Relaxed structures: Fm-3m Na2O(110) on P-43m Cu3VSe4(110)

2 cells of Na2O(110) on 1 of Cu3VSe4(110), with [001] along [001]; the film is strained by +1.6% and +1.6% in the plane and −0.9% along its normal. The learned potential PET-MAD placed the film on the substrate, for up to three pairs of terminations. DFT then relaxed up to 6 Å on each side of the interface, with the rest of the substrate held and the rest of the film rigid, and the same atoms of each slab alone.

The interface (18 Cu, 40 Na, 20 O, 24 Se and 6 V atoms), relaxed in r2SCAN+rVV10:
108
Lattice="5.5464 0 0 0 7.8438 0 0 0 56" pbc="T T F"
Se 4.11 0.018 6.81
Cu 3.091 2.006 7.271
Cu 5.542 0.001 8.718
Se 1.463 5.954 8.668
V 2.76 7.822 8.745
Se 1.378 1.976 8.794
Cu 2.793 1.952 10.713
Se 4.128 3.928 10.748
Cu 2.732 5.874 10.682
Se 4.127 7.818 10.653
Se 1.415 2.002 12.664
Cu 0 3.922 12.664
V 2.773 3.922 12.664
Se 1.415 5.842 12.664
Cu 2.773 1.961 14.625
Se 4.131 3.922 14.585
Cu 2.773 5.883 14.625
Se 4.131 0 14.666
Cu 0 0 16.586
V 2.773 0 16.586
Se 1.415 1.92 16.586
Se 1.415 5.923 16.586
Se 4.131 0 18.506
Cu 2.773 1.961 18.547
Cu 2.773 5.883 18.547
Se 4.131 3.922 18.588
Se 1.415 2.002 20.508
Cu 0 3.922 20.508
V 2.773 3.922 20.508
Se 1.415 5.842 20.508
Se 4.131 3.922 22.428
Se 4.131 0 22.51
Cu 2.773 1.961 22.469
Cu 2.773 5.883 22.469
Cu 0 0 24.43
V 2.773 0 24.43
Se 1.415 1.92 24.43
Se 1.415 5.923 24.43
Se 4.155 3.878 26.333
Cu 2.84 5.85 26.326
Se 4.14 7.837 26.346
Cu 2.762 1.941 26.402
Cu 0.031 3.865 28.222
V 2.809 3.923 28.284
Se 1.437 5.835 28.295
Se 1.533 2.001 28.444
Se 4.135 4.172 30.166
Cu 1.282 4.614 30.316
Na 2.595 2.285 31.868
Na 5.506 2.301 31.943
Na 2.618 6.499 31.937
Na 5.483 6.478 31.98
O 1.253 4.396 32.126
O 1.266 0.461 32.229
O 4.037 2.415 33.862
Na 2.687 4.375 33.868
Na 5.381 4.377 33.89
O 4.037 6.356 33.856
Na 2.662 0.479 33.99
Na 5.408 0.474 33.995
Na 2.64 2.439 35.827
Na 5.432 2.435 35.833
O 1.262 4.384 35.817
Na 2.639 6.332 35.819
Na 5.433 6.335 35.826
O 1.261 0.464 35.882
Na 2.652 0.463 37.756
Na 5.416 0.463 37.756
O 4.035 2.423 37.755
Na 2.652 4.385 37.756
Na 5.416 4.385 37.756
O 4.035 6.345 37.755
O 1.262 0.462 39.669
Na 2.643 2.424 39.671
Na 5.425 2.424 39.671
O 1.262 4.384 39.669
Na 2.643 6.346 39.671
Na 5.425 6.346 39.671
Na 2.652 0.463 41.585
Na 5.416 0.463 41.585
O 4.035 2.423 41.584
Na 2.652 4.385 41.585
Na 5.416 4.385 41.585
O 4.035 6.345 41.584
O 1.262 0.462 43.498
Na 2.643 2.424 43.5
Na 5.425 2.424 43.499
O 1.262 4.384 43.498
Na 2.643 6.346 43.5
Na 5.425 6.346 43.499
Na 2.66 0.463 45.4
Na 5.415 0.464 45.401
O 4.036 2.424 45.381
Na 2.66 4.385 45.4
Na 5.415 4.386 45.401
O 4.036 6.346 45.381
Na 2.634 2.425 47.293
Na 5.429 2.424 47.293
Na 2.634 6.347 47.293
Na 5.429 6.346 47.293
O 1.262 0.463 47.38
O 1.262 4.385 47.38
O 4.033 2.426 49.092
O 4.033 6.348 49.092
Na 2.768 0.467 49.242
Na 5.306 0.462 49.246
Na 2.768 4.389 49.242
Na 5.306 4.384 49.246

The strained slab of Fm-3m Na2O(110) alone (40 Na and 20 O atoms), relaxed in r2SCAN+rVV10:
60
Lattice="5.5464 0 0 0 7.8438 0 0 0 30.24" pbc="T T F"
Na 2.53 2.414 6.502
Na 5.539 2.419 6.507
Na 2.53 6.336 6.502
Na 5.539 6.341 6.507
O 1.258 0.456 6.656
O 1.258 4.378 6.656
O 4.032 2.416 8.367
O 4.032 6.338 8.367
Na 2.655 0.454 8.454
Na 5.406 0.456 8.455
Na 2.655 4.376 8.454
Na 5.406 4.378 8.455
Na 2.635 2.416 10.347
Na 5.426 2.416 10.347
Na 2.635 6.338 10.347
Na 5.426 6.338 10.347
O 1.258 0.454 10.367
O 1.258 4.376 10.367
Na 2.647 0.455 12.249
Na 5.412 0.455 12.249
O 4.03 2.415 12.247
Na 2.647 4.377 12.249
Na 5.412 4.377 12.249
O 4.03 6.337 12.247
O 1.257 0.454 14.162
Na 2.639 2.416 14.164
Na 5.421 2.416 14.163
O 1.257 4.376 14.162
Na 2.639 6.338 14.164
Na 5.421 6.338 14.163
Na 2.647 0.455 16.078
Na 5.412 0.455 16.078
O 4.03 2.415 16.076
Na 2.647 4.377 16.078
Na 5.412 4.377 16.078
O 4.03 6.337 16.076
O 1.257 0.454 17.991
Na 2.639 2.416 17.992
Na 5.421 2.416 17.992
O 1.257 4.376 17.991
Na 2.639 6.338 17.992
Na 5.421 6.338 17.992
Na 2.655 0.455 19.893
Na 5.41 0.455 19.893
O 4.032 2.415 19.874
Na 2.655 4.377 19.893
Na 5.41 4.377 19.893
O 4.032 6.337 19.874
Na 2.629 2.417 21.786
Na 5.424 2.416 21.786
Na 2.629 6.339 21.786
Na 5.424 6.337 21.786
O 1.257 0.455 21.872
O 1.257 4.377 21.872
O 4.029 2.418 23.584
O 4.029 6.34 23.584
Na 2.764 0.458 23.735
Na 5.301 0.453 23.738
Na 2.764 4.38 23.735
Na 5.301 4.375 23.738
